Relaxed structures from a DFT study of these cases:
- butanethiol adsorbed on amorphous SiO2 with 4.1 F per nm²
- the reaction BuSH → SBu* + H* (by S-H scission, opening one of the surface's Si-O bonds; BuSH = butanethiol) on amorphous SiO2 with 4.1 F per nm²
- the reaction F* + BuSH → SBu* + HF (BuSH = butanethiol) on amorphous SiO2 with 4.1 F per nm²

They can include metastable forms and reference structures, such as a clean host or a free molecule. Learned potentials proposed many of the starting structures, and made any amorphous part.

A slab (C4F6H16O54SSi29), relaxed in r2SCAN+rVV10 with the first 34 atoms held:
110
Lattice="12.0481 0 0 -0.1842 12.0409 0 0 0 30" pbc="T T F"
H 6.495 8.504 6
H 1.397 2.37 6.221
H 5.891 4.253 6.189
H 11.44 11.547 6.236
O 0.269 11.59 6.618
O 0.771 2.226 6.933
O 8.161 3.645 7.092
H 10.634 4.226 7.212
Si 6.606 3.958 7.436
Si 6.571 8.685 7.449
Si 0.771 0.764 7.654
O 7.192 10.182 7.744
H 2.94 4.14 7.884
Si 9.444 3.98 8.027
O 5.941 2.668 8.148
O 7.549 7.546 8.092
O 5.076 8.57 8.086
O 2.237 0.405 8.21
O 6.488 5.182 8.481
O 9.145 0.083 8.704
O 11.695 0.874 8.784
O 9.067 5.368 8.81
O 3.884 10.753 8.875
O 9.703 2.679 8.951
Si 7.654 6.183 8.968
Si 7.948 10.878 9
Si 3.326 0.06 9.346
Si 10.2 1.178 9.301
Si 4.285 9.267 9.312
O 8.806 9.659 9.647
O 2.968 8.441 9.835
O 6.863 11.426 10.101
O 5.329 9.28 10.562
O 2.308 11.819 10.685
Si 3.015 4.3 9.327
O 3.033 5.895 9.463
O 4.472 1.161 9.659
Si 5.358 2.513 9.66
O 4.377 3.74 9.993
O 1.794 3.604 10.134
O 7.318 6.449 10.524
Si 2.851 7.024 10.573
O 6.536 2.622 10.781
O 10.351 1.105 10.903
Si 9.184 9.48 11.222
O 1.397 6.783 11.257
O 11.73 3.299 11.549
O 10.661 10.031 11.493
O 4.12 7.04 11.598
Si 1.3 3.322 11.653
O 9.01 7.964 11.74
Si 7.103 11.495 11.709
O 9.043 3.186 11.757
Si 10.459 2.376 11.912
Si 4.967 8.405 11.928
Si 7.611 2.445 11.975
Si 7.663 7.088 11.962
Si 2.003 0.293 12.133
O 7.957 0.871 12.055
O 8.149 10.35 12.099
O 1.948 1.926 12.189
O 0.325 11.804 12.364
O 6.409 7.966 12.51
O 1.723 4.582 12.619
Si 1.18 6.121 12.726
O 5.854 11.357 12.734
O 3.982 9.289 12.849
Si 11.404 10.607 12.807
O 7.972 5.942 13.055
O 11.723 6.088 13.349
O 2.762 11.642 13.254
O 10.731 1.841 13.401
O 0.192 9.337 13.352
O 7.088 2.815 13.47
O 1.926 7.208 13.688
H 4.16 5.356 13.9
O 10.354 11.266 13.871
Si 3.355 10.295 13.953
H 3.406 2.97 14.119
Si 1.137 8.483 14.357
Si 5.9 11.375 14.377
Si 10.268 0.72 14.457
F 9.232 4.229 14.525
Si 8.577 5.665 14.51
O 8.745 1.076 14.846
Si 7.372 1.924 14.81
O 6.196 0.832 14.938
Si 11.326 6.477 14.893
O 9.732 6.708 14.928
O 2.245 9.535 14.859
F 7.122 10.514 14.86
O 4.541 10.749 14.94
C 4.342 5.296 14.976
H 5.325 4.846 15.111
H 1.156 2.682 15.179
C 3.299 3.012 15.208
H 2.103 1.197 15.335
H 2.28 4.903 15.436
O 0.096 7.785 15.397
S 4.433 7.027 15.549
C 2.052 2.247 15.629
H 4.191 2.531 15.622
F 7.458 5.703 15.6
C 3.263 4.471 15.655
F 11.137 0.861 15.757
F 11.697 5.27 15.83
F 7.281 2.886 16.041
H 5.268 6.812 16.578
H 1.915 2.279 16.713
H 3.381 4.53 16.741

A slab (C4F6H16O54SSi29), relaxed in r2SCAN+rVV10 with the first 34 atoms held:
110
Lattice="12.0481 0 0 -0.1842 12.0409 0 0 0 30" pbc="T T F"
H 6.495 8.504 6
H 1.397 2.37 6.221
H 5.891 4.253 6.189
H 11.44 11.547 6.236
O 0.269 11.59 6.618
O 0.771 2.226 6.933
O 8.161 3.645 7.092
H 10.634 4.226 7.212
Si 6.606 3.958 7.436
Si 6.571 8.685 7.449
Si 0.771 0.764 7.654
O 7.192 10.182 7.744
H 2.94 4.14 7.884
Si 9.444 3.98 8.027
O 5.941 2.668 8.148
O 7.549 7.546 8.092
O 5.076 8.57 8.086
O 2.237 0.405 8.21
O 6.488 5.182 8.481
O 9.145 0.083 8.704
O 11.695 0.874 8.784
O 9.067 5.368 8.81
O 3.884 10.753 8.875
O 9.703 2.679 8.951
Si 7.654 6.183 8.968
Si 7.948 10.878 9
Si 3.326 0.06 9.346
Si 10.2 1.178 9.301
Si 4.285 9.267 9.312
O 8.806 9.659 9.647
O 2.968 8.441 9.835
O 6.863 11.426 10.101
O 5.329 9.28 10.562
O 2.308 11.819 10.685
Si 3.014 4.303 9.324
O 3.04 5.898 9.45
O 4.475 1.159 9.657
Si 5.356 2.514 9.66
O 4.371 3.738 9.993
O 1.785 3.623 10.131
O 7.319 6.45 10.525
Si 2.857 7.02 10.565
O 6.537 2.627 10.776
O 10.348 1.103 10.904
Si 9.184 9.485 11.223
O 1.407 6.776 11.255
O 10.66 10.037 11.501
O 11.733 3.288 11.554
O 4.13 7.034 11.584
Si 1.303 3.32 11.65
O 9.011 7.968 11.741
Si 7.101 11.498 11.709
O 9.045 3.187 11.757
Si 10.457 2.372 11.915
Si 4.973 8.396 11.922
Si 7.61 2.45 11.972
Si 7.67 7.083 11.962
Si 2.008 0.294 12.137
O 7.954 0.875 12.052
O 8.145 10.351 12.1
O 1.973 1.928 12.165
O 0.322 11.822 12.359
O 6.409 7.951 12.52
O 1.72 4.576 12.625
Si 1.187 6.117 12.724
O 5.85 11.361 12.733
Si 11.408 10.623 12.809
O 4.009 9.255 12.885
O 7.986 5.938 13.053
O 2.769 11.609 13.233
O 11.723 6.094 13.337
O 0.209 9.358 13.35
O 10.719 1.844 13.409
O 7.083 2.822 13.463
O 1.927 7.204 13.69
O 10.356 11.271 13.878
H 3.347 3.029 14.029
H 4.16 5.425 13.964
Si 3.361 10.284 13.959
Si 1.137 8.485 14.349
Si 5.894 11.387 14.376
Si 10.254 0.722 14.463
Si 8.574 5.67 14.517
F 9.215 4.228 14.551
O 8.724 1.069 14.834
Si 7.361 1.932 14.804
O 6.176 0.847 14.931
Si 11.33 6.477 14.882
O 9.738 6.707 14.928
O 2.268 9.504 14.872
F 7.12 10.53 14.861
O 4.543 10.749 14.946
C 4.393 5.293 15.027
C 3.32 3.018 15.12
H 5.344 4.754 15.067
H 5.258 7.286 15.169
H 0.95 2.84 15.344
O 0.096 7.787 15.389
H 4.208 2.48 15.461
H 2.328 4.888 15.506
F 7.449 5.749 15.595
S 1.931 1.983 15.678
C 3.311 4.433 15.673
C 4.549 6.648 15.703
F 11.088 0.872 15.783
F 11.716 5.266 15.809
H 3.595 7.174 15.753
F 7.274 2.892 16.037
H 4.919 6.533 16.724
H 3.448 4.402 16.758

A slab (C4F6H16O54SSi29), relaxed in r2SCAN+rVV10 with the first 34 atoms held:
110
Lattice="12.0481 0 0 -0.1842 12.0409 0 0 0 30" pbc="T T F"
H 6.495 8.504 6
H 1.397 2.37 6.221
H 5.891 4.253 6.189
H 11.44 11.547 6.236
O 0.269 11.59 6.618
O 0.771 2.226 6.933
O 8.161 3.645 7.092
H 10.634 4.226 7.212
Si 6.606 3.958 7.436
Si 6.571 8.685 7.449
Si 0.771 0.764 7.654
O 7.192 10.182 7.744
H 2.94 4.14 7.884
Si 9.444 3.98 8.027
O 5.941 2.668 8.148
O 7.549 7.546 8.092
O 5.076 8.57 8.086
O 2.237 0.405 8.21
O 6.488 5.182 8.481
O 9.145 0.083 8.704
O 11.695 0.874 8.784
O 9.067 5.368 8.81
O 3.884 10.753 8.875
O 9.703 2.679 8.951
Si 7.654 6.183 8.968
Si 7.948 10.878 9
Si 3.326 0.06 9.346
Si 10.2 1.178 9.301
Si 4.285 9.267 9.312
O 8.806 9.659 9.647
O 2.968 8.441 9.835
O 6.863 11.426 10.101
O 5.329 9.28 10.562
O 2.308 11.819 10.685
Si 3.013 4.303 9.324
O 3.038 5.899 9.449
O 4.475 1.159 9.657
Si 5.356 2.514 9.659
O 4.372 3.738 9.992
O 1.786 3.622 10.133
O 7.318 6.452 10.524
Si 2.857 7.019 10.566
O 6.538 2.628 10.775
O 10.348 1.103 10.904
Si 9.185 9.485 11.223
O 1.407 6.775 11.257
O 10.66 10.036 11.501
O 11.735 3.286 11.557
O 4.13 7.033 11.583
Si 1.305 3.318 11.652
O 9.011 7.968 11.741
Si 7.101 11.498 11.709
O 9.046 3.187 11.758
Si 10.458 2.371 11.916
Si 4.974 8.395 11.921
Si 7.61 2.45 11.971
Si 7.671 7.082 11.961
Si 2.008 0.293 12.138
O 7.953 0.876 12.052
O 8.145 10.352 12.099
O 1.975 1.927 12.165
O 0.323 11.82 12.36
O 6.41 7.949 12.521
O 1.723 4.575 12.626
Si 1.188 6.116 12.726
O 5.85 11.362 12.733
Si 11.408 10.621 12.809
O 4.012 9.251 12.888
O 7.989 5.935 13.048
O 2.771 11.605 13.23
O 11.724 6.093 13.338
O 10.719 1.842 13.41
O 0.209 9.357 13.351
O 7.081 2.824 13.461
O 1.929 7.202 13.692
O 10.355 11.269 13.877
H 3.346 3.015 14.046
H 4.171 5.407 14.049
Si 3.362 10.282 13.959
Si 1.138 8.484 14.35
Si 5.893 11.39 14.376
Si 10.25 0.72 14.463
Si 8.571 5.671 14.515
F 9.209 4.229 14.557
O 8.72 1.068 14.83
Si 7.358 1.934 14.803
O 6.172 0.851 14.93
Si 11.329 6.476 14.882
O 9.736 6.707 14.927
O 2.268 9.503 14.872
F 7.121 10.538 14.862
O 4.542 10.751 14.946
C 3.304 2.981 15.136
C 4.366 5.265 15.119
H 5.322 4.739 15.189
H 5.192 7.27 15.312
H 0.935 2.792 15.36
O 0.097 7.785 15.39
H 4.192 2.447 15.481
H 2.291 4.838 15.527
F 7.439 5.757 15.585
S 1.917 1.925 15.657
C 3.272 4.385 15.715
F 11.079 0.867 15.786
F 11.71 5.265 15.811
C 4.477 6.614 15.814
H 3.512 7.124 15.835
F 7.275 2.893 16.036
H 3.377 4.333 16.803
H 4.81 6.495 16.847

A slab (C4F6H16O54SSi29), relaxed in r2SCAN+rVV10 with the first 34 atoms held:
110
Lattice="12.0481 0 0 -0.1842 12.0409 0 0 0 30" pbc="T T F"
H 6.495 8.504 6
H 1.397 2.37 6.221
H 5.891 4.253 6.189
H 11.44 11.547 6.236
O 0.269 11.59 6.618
O 0.771 2.226 6.933
O 8.161 3.645 7.092
H 10.634 4.226 7.212
Si 6.606 3.958 7.436
Si 6.571 8.685 7.449
Si 0.771 0.764 7.654
O 7.192 10.182 7.744
H 2.94 4.14 7.884
Si 9.444 3.98 8.027
O 5.941 2.668 8.148
O 7.549 7.546 8.092
O 5.076 8.57 8.086
O 2.237 0.405 8.21
O 6.488 5.182 8.481
O 9.145 0.083 8.704
O 11.695 0.874 8.784
O 9.067 5.368 8.81
O 3.884 10.753 8.875
O 9.703 2.679 8.951
Si 7.654 6.183 8.968
Si 7.948 10.878 9
Si 3.326 0.06 9.346
Si 10.2 1.178 9.301
Si 4.285 9.267 9.312
O 8.806 9.659 9.647
O 2.968 8.441 9.835
O 6.863 11.426 10.101
O 5.329 9.28 10.562
O 2.308 11.819 10.685
Si 3.013 4.303 9.324
O 3.039 5.899 9.449
O 4.475 1.159 9.657
Si 5.356 2.513 9.659
O 4.371 3.737 9.992
O 1.784 3.624 10.131
O 7.319 6.451 10.524
Si 2.858 7.019 10.565
O 6.537 2.628 10.776
O 10.348 1.103 10.904
Si 9.184 9.485 11.224
O 1.408 6.775 11.256
O 10.659 10.037 11.503
O 11.733 3.287 11.555
O 4.131 7.033 11.583
Si 1.303 3.319 11.651
O 9.011 7.968 11.741
Si 7.1 11.499 11.709
O 9.045 3.188 11.757
Si 10.457 2.371 11.915
Si 4.974 8.395 11.922
Si 7.609 2.45 11.971
Si 7.671 7.082 11.962
Si 2.008 0.294 12.138
O 7.954 0.876 12.052
O 8.144 10.352 12.1
O 1.974 1.928 12.163
O 0.323 11.82 12.36
O 6.409 7.949 12.521
O 1.721 4.575 12.625
Si 1.187 6.116 12.725
O 5.849 11.363 12.733
Si 11.408 10.622 12.81
O 4.011 9.253 12.886
O 7.989 5.937 13.051
O 2.771 11.607 13.232
O 11.724 6.094 13.337
O 10.718 1.842 13.409
O 0.209 9.357 13.352
O 7.082 2.824 13.462
O 1.928 7.202 13.693
O 10.356 11.27 13.879
H 3.341 3.021 14.027
H 4.15 5.418 14.005
Si 3.362 10.283 13.959
Si 1.138 8.484 14.35
Si 5.893 11.391 14.375
Si 10.251 0.721 14.463
F 9.218 4.223 14.545
Si 8.575 5.664 14.515
O 8.72 1.068 14.831
Si 7.359 1.934 14.803
O 6.172 0.852 14.93
Si 11.331 6.475 14.883
O 9.738 6.7 14.932
O 2.268 9.504 14.872
F 7.122 10.539 14.86
O 4.543 10.75 14.946
C 3.309 2.99 15.117
H 5.329 4.742 15.111
C 4.374 5.272 15.068
H 5.208 7.276 15.239
H 0.943 2.826 15.38
O 0.096 7.785 15.39
H 4.198 2.452 15.453
H 2.308 4.851 15.524
F 7.446 5.737 15.588
S 1.92 1.944 15.653
C 3.292 4.397 15.692
F 11.081 0.87 15.786
F 11.719 5.263 15.808
C 4.511 6.619 15.765
H 3.548 7.13 15.823
F 7.275 2.894 16.035
H 3.421 4.348 16.778
H 4.882 6.495 16.784

A slab (C4F6H16O54SSi29), relaxed in r2SCAN+rVV10 with the first 34 atoms held:
110
Lattice="12.0481 0 0 -0.1842 12.0409 0 0 0 30" pbc="T T F"
H 6.495 8.504 6
H 1.397 2.37 6.221
H 5.891 4.253 6.189
H 11.44 11.547 6.236
O 0.269 11.59 6.618
O 0.771 2.226 6.933
O 8.161 3.645 7.092
H 10.634 4.226 7.212
Si 6.606 3.958 7.436
Si 6.571 8.685 7.449
Si 0.771 0.764 7.654
O 7.192 10.182 7.744
H 2.94 4.14 7.884
Si 9.444 3.98 8.027
O 5.941 2.668 8.148
O 7.549 7.546 8.092
O 5.076 8.57 8.086
O 2.237 0.405 8.21
O 6.488 5.182 8.481
O 9.145 0.083 8.704
O 11.695 0.874 8.784
O 9.067 5.368 8.81
O 3.884 10.753 8.875
O 9.703 2.679 8.951
Si 7.654 6.183 8.968
Si 7.948 10.878 9
Si 3.326 0.06 9.346
Si 10.2 1.178 9.301
Si 4.285 9.267 9.312
O 8.806 9.659 9.647
O 2.968 8.441 9.835
O 6.863 11.426 10.101
O 5.329 9.28 10.562
O 2.308 11.819 10.685
Si 3.011 4.296 9.33
O 3.007 5.892 9.467
O 4.471 1.164 9.659
Si 5.359 2.515 9.662
O 4.382 3.748 9.988
O 1.802 3.589 10.148
O 7.311 6.456 10.52
Si 2.848 7.023 10.577
O 6.537 2.62 10.784
O 10.352 1.101 10.902
Si 9.179 9.483 11.224
O 1.408 6.794 11.291
O 10.655 10.03 11.502
O 11.738 3.285 11.562
O 4.131 7.034 11.584
Si 1.308 3.316 11.67
O 9.008 7.966 11.739
Si 7.098 11.499 11.707
O 9.048 3.183 11.755
Si 10.461 2.368 11.915
Si 4.974 8.394 11.92
Si 7.615 2.444 11.978
Si 7.669 7.08 11.959
Si 2.002 0.288 12.134
O 7.962 0.869 12.055
O 8.134 10.345 12.099
O 1.958 1.92 12.212
O 0.324 11.801 12.363
O 6.408 7.946 12.524
O 1.726 4.577 12.633
O 5.833 11.379 12.718
Si 1.191 6.116 12.755
Si 11.409 10.599 12.812
O 4.005 9.258 12.879
O 7.998 5.923 13.029
O 2.761 11.622 13.249
O 0.213 9.335 13.346
O 10.719 1.825 13.403
O 11.725 6.091 13.361
O 7.101 2.812 13.474
O 1.933 7.189 13.736
O 10.359 11.25 13.881
Si 3.355 10.283 13.953
Si 1.134 8.475 14.372
Si 5.885 11.4 14.359
Si 10.263 0.705 14.464
F 9.216 4.21 14.542
Si 8.561 5.645 14.502
Si 7.377 1.923 14.817
F 7.119 10.537 14.814
O 6.181 0.848 14.936
O 8.737 1.049 14.85
Si 11.315 6.474 14.903
O 9.716 6.683 14.938
O 2.254 9.523 14.867
O 4.543 10.747 14.939
O 0.065 7.801 15.4
F 7.387 5.699 15.53
F 11.138 0.857 15.758
F 11.703 5.278 15.843
H 5.489 7.963 15.908
H 7.911 8.541 15.988
F 7.308 2.875 16.055
C 5.508 7.904 17
C 7.923 8.636 17.077
H 9.908 9.525 17.107
H 8.588 10.697 17.056
H 5.792 6.882 17.258
H 3.64 9.356 17.271
H 6.198 9.914 17.292
H 8.267 7.673 17.468
C 8.9 9.736 17.472
S 3.815 8.078 17.645
C 6.504 8.899 17.573
H 8.955 9.847 18.557
H 6.472 8.861 18.666

A slab (C4F6H16O54SSi29), relaxed in r2SCAN+rVV10 with the first 34 atoms held:
110
Lattice="12.0481 0 0 -0.1842 12.0409 0 0 0 30" pbc="T T F"
H 6.495 8.504 6
H 1.397 2.37 6.221
H 5.891 4.253 6.189
H 11.44 11.547 6.236
O 0.269 11.59 6.618
O 0.771 2.226 6.933
O 8.161 3.645 7.092
H 10.634 4.226 7.212
Si 6.606 3.958 7.436
Si 6.571 8.685 7.449
Si 0.771 0.764 7.654
O 7.192 10.182 7.744
H 2.94 4.14 7.884
Si 9.444 3.98 8.027
O 5.941 2.668 8.148
O 7.549 7.546 8.092
O 5.076 8.57 8.086
O 2.237 0.405 8.21
O 6.488 5.182 8.481
O 9.145 0.083 8.704
O 11.695 0.874 8.784
O 9.067 5.368 8.81
O 3.884 10.753 8.875
O 9.703 2.679 8.951
Si 7.654 6.183 8.968
Si 7.948 10.878 9
Si 3.326 0.06 9.346
Si 10.2 1.178 9.301
Si 4.285 9.267 9.312
O 8.806 9.659 9.647
O 2.968 8.441 9.835
O 6.863 11.426 10.101
O 5.329 9.28 10.562
O 2.308 11.819 10.685
Si 3.017 4.299 9.328
O 3.026 5.894 9.468
O 4.472 1.162 9.659
Si 5.36 2.513 9.663
O 4.381 3.743 9.99
O 1.8 3.6 10.138
O 7.319 6.448 10.526
Si 2.851 7.025 10.576
O 6.532 2.619 10.791
O 10.348 1.097 10.901
Si 9.179 9.474 11.222
O 1.4 6.792 11.269
O 11.73 3.289 11.54
O 10.658 10.023 11.487
O 4.12 7.044 11.599
O 9.044 3.18 11.747
Si 1.299 3.317 11.655
O 9.007 7.959 11.744
Si 7.102 11.492 11.71
Si 10.458 2.37 11.907
Si 4.972 8.405 11.924
Si 7.613 2.442 11.982
Si 7.663 7.077 11.97
Si 1.999 0.29 12.131
O 7.957 0.867 12.059
O 8.146 10.347 12.099
O 1.953 1.924 12.196
O 0.315 11.812 12.341
O 6.409 7.963 12.513
O 1.706 4.579 12.624
Si 1.168 6.117 12.728
O 5.849 11.355 12.733
Si 11.41 10.605 12.79
O 3.996 9.274 12.875
O 7.969 5.933 13.063
O 11.704 6.105 13.335
O 0.221 9.342 13.318
O 2.74 11.622 13.256
O 10.736 1.829 13.392
O 7.117 2.81 13.486
O 1.913 7.187 13.715
O 10.371 11.25 13.871
Si 3.351 10.29 13.965
F 9.316 4.202 14.442
Si 1.125 8.486 14.351
Si 5.898 11.374 14.377
Si 10.289 0.707 14.452
Si 8.59 5.606 14.502
H 4.016 7.119 14.453
H 3.349 4.676 14.735
O 8.766 1.043 14.849
Si 7.401 1.907 14.819
H 2.249 2.388 14.809
O 6.211 0.83 14.938
Si 11.314 6.481 14.884
O 9.719 6.675 14.945
O 2.248 9.514 14.87
F 7.111 10.498 14.854
O 4.53 10.771 14.944
O 0.064 7.808 15.382
H 3.738 1.732 15.492
H 4.82 4.123 15.514
S 4.849 7.121 15.503
F 7.507 5.527 15.616
F 11.178 0.86 15.738
C 2.784 2.202 15.744
C 3.817 4.516 15.713
F 11.748 5.287 15.813
F 7.338 2.847 16.067
H 2.2 1.487 16.325
C 3.935 5.849 16.434
C 2.995 3.503 16.506
H 2.947 6.241 16.689
H 2.023 3.943 16.752
H 4.489 5.737 17.369
H 3.494 3.3 17.46

A slab (C4F6H16O54SSi29), relaxed in r2SCAN+rVV10 with the first 34 atoms held:
110
Lattice="12.0481 0 0 -0.1842 12.0409 0 0 0 30" pbc="T T F"
H 6.495 8.504 6
H 1.397 2.37 6.221
H 5.891 4.253 6.189
H 11.44 11.547 6.236
O 0.269 11.59 6.618
O 0.771 2.226 6.933
O 8.161 3.645 7.092
H 10.634 4.226 7.212
Si 6.606 3.958 7.436
Si 6.571 8.685 7.449
Si 0.771 0.764 7.654
O 7.192 10.182 7.744
H 2.94 4.14 7.884
Si 9.444 3.98 8.027
O 5.941 2.668 8.148
O 7.549 7.546 8.092
O 5.076 8.57 8.086
O 2.237 0.405 8.21
O 6.488 5.182 8.481
O 9.145 0.083 8.704
O 11.695 0.874 8.784
O 9.067 5.368 8.81
O 3.884 10.753 8.875
O 9.703 2.679 8.951
Si 7.654 6.183 8.968
Si 7.948 10.878 9.001
Si 3.326 0.06 9.347
Si 10.2 1.178 9.301
Si 4.285 9.267 9.312
O 8.806 9.659 9.647
O 2.968 8.441 9.835
O 6.863 11.426 10.101
O 5.329 9.28 10.562
O 2.308 11.819 10.685
Si 2.983 4.287 9.342
O 2.884 5.874 9.541
O 4.462 1.176 9.661
Si 5.351 2.528 9.663
O 4.38 3.772 9.973
O 1.811 3.515 10.156
O 7.318 6.42 10.534
Si 2.829 7.042 10.626
O 6.519 2.636 10.798
O 10.351 1.07 10.896
Si 9.213 9.475 11.217
O 1.434 6.91 11.44
O 11.712 3.283 11.541
O 10.708 9.953 11.548
O 4.153 7.023 11.577
O 9.05 3.158 11.734
Si 1.279 3.294 11.674
O 9.008 7.957 11.711
Si 7.12 11.49 11.707
Si 10.457 2.343 11.905
Si 7.656 7.102 11.949
Si 4.975 8.399 11.903
Si 7.608 2.455 11.984
O 7.935 0.877 12.069
O 8.197 10.371 12.087
Si 2.02 0.248 12.158
O 1.858 1.873 12.237
O 6.416 8.004 12.489
O 0.44 11.574 12.51
O 1.691 4.577 12.618
O 5.877 11.314 12.731
Si 1.081 6.095 12.807
O 3.989 9.253 12.834
Si 11.387 10.482 12.921
O 11.541 5.933 13.119
O 7.921 6.059 13.156
O 2.907 11.701 13.223
O 10.783 1.725 13.349
O 7.142 2.852 13.489
O -0.051 9.168 13.651
Si 3.406 10.312 13.903
O 10.308 11.212 13.902
O 1.654 7.069 13.99
F 10.038 4.075 14.14
Si 10.27 0.682 14.449
Si 5.932 11.381 14.37
Si 10.856 5.383 14.488
Si 1.072 8.476 14.607
Si 8.165 6.437 14.71
O 2.254 9.571 14.731
O 8.763 1.082 14.839
Si 7.389 1.933 14.813
O 6.194 0.852 14.899
F 7.187 10.581 14.874
O 4.595 10.697 14.925
O 9.74 6.425 15.029
F 7.65 7.881 15.05
O 11.933 4.965 15.602
F 7.378 5.442 15.62
F 11.151 0.825 15.745
H 10.278 8.991 15.676
F 7.335 2.839 16.083
H 0.162 5.692 16.181
S 0.293 8.053 16.517
H 11.247 10.202 16.541
C 10.879 9.175 16.565
H 8.259 9.723 16.99
H 9.728 7.879 17.831
C 10.07 8.919 17.822
C 8.869 9.86 17.887
H 9.225 10.896 17.865
H 10.7 9.054 18.707
C 8.022 9.63 19.13
H 7.628 8.612 19.153
H 7.174 10.316 19.163
H 8.608 9.78 20.04

A slab (C4F5H15O54SSi29), relaxed in r2SCAN+rVV10 with the first 34 atoms held:
108
Lattice="12.0481 0 0 -0.1842 12.0409 0 0 0 30" pbc="T T F"
H 6.495 8.504 6
H 1.397 2.37 6.221
H 5.891 4.253 6.189
H 11.44 11.547 6.236
O 0.269 11.59 6.618
O 0.771 2.226 6.933
O 8.161 3.645 7.092
H 10.634 4.226 7.212
Si 6.606 3.958 7.436
Si 6.571 8.685 7.449
Si 0.771 0.764 7.654
O 7.192 10.182 7.744
H 2.94 4.14 7.884
Si 9.444 3.98 8.027
O 5.941 2.668 8.148
O 7.549 7.546 8.092
O 5.076 8.57 8.086
O 2.237 0.405 8.21
O 6.488 5.182 8.481
O 9.145 0.083 8.704
O 11.695 0.874 8.784
O 9.067 5.368 8.81
O 3.884 10.753 8.875
O 9.703 2.679 8.951
Si 7.654 6.183 8.968
Si 7.948 10.878 9
Si 3.326 0.06 9.346
Si 10.2 1.178 9.301
Si 4.285 9.267 9.312
O 8.806 9.659 9.647
O 2.968 8.441 9.835
O 6.863 11.426 10.101
O 5.329 9.28 10.562
O 2.308 11.819 10.685
Si 3.007 4.293 9.331
O 3 5.888 9.479
O 4.473 1.162 9.66
Si 5.361 2.516 9.663
O 4.376 3.743 9.99
O 1.792 3.585 10.138
O 7.305 6.458 10.518
Si 2.845 7.027 10.581
O 6.542 2.631 10.782
O 10.349 1.095 10.904
Si 9.19 9.475 11.216
O 1.4 6.815 11.294
O 10.682 9.996 11.463
O 11.738 3.27 11.577
O 4.125 7.04 11.591
Si 1.306 3.312 11.663
O 9.007 7.96 11.738
Si 7.108 11.491 11.709
O 9.058 3.173 11.778
Si 10.466 2.345 11.94
Si 4.97 8.402 11.923
Si 7.616 2.445 11.981
Si 7.662 7.084 11.955
Si 1.999 0.29 12.132
O 7.951 0.87 12.053
O 8.157 10.348 12.093
O 1.974 1.924 12.203
O 0.312 11.818 12.337
O 6.405 7.953 12.523
O 1.723 4.588 12.611
Si 1.183 6.121 12.748
O 5.859 11.347 12.735
Si 11.413 10.598 12.772
O 3.999 9.266 12.879
O 7.98 5.921 13.026
O 0.256 9.356 13.307
O 2.741 11.619 13.258
O 10.738 1.803 13.427
O 11.715 6.095 13.358
O 7.095 2.815 13.475
O 1.925 7.18 13.747
O 10.316 11.211 13.808
Si 3.357 10.289 13.962
Si 1.139 8.491 14.351
Si 5.905 11.38 14.378
Si 10.301 0.652 14.49
H 3.62 3.235 14.497
Si 8.536 5.679 14.505
F 9.202 4.249 14.581
O 8.761 1.063 14.828
Si 7.394 1.916 14.809
H 1.129 3.329 14.767
O 6.203 0.836 14.937
Si 11.288 6.522 14.881
O 9.691 6.73 14.916
O 2.274 9.501 14.885
F 7.118 10.507 14.866
O 4.542 10.757 14.943
H 1.737 1.71 15.038
C 1.738 2.724 15.447
O 0.048 7.84 15.374
C 3.161 3.26 15.488
F 7.37 5.76 15.54
H 3.189 4.294 15.841
F 11.667 5.344 15.859
F 7.321 2.868 16.051
H 11.09 2.917 16.054
S 11.5 0.526 16.191
H 3.786 2.664 16.158
C 11.646 2.281 16.743
C 1.058 2.706 16.808
H 1.087 3.708 17.248
H 1.604 2.046 17.491
H 11.168 2.337 17.72
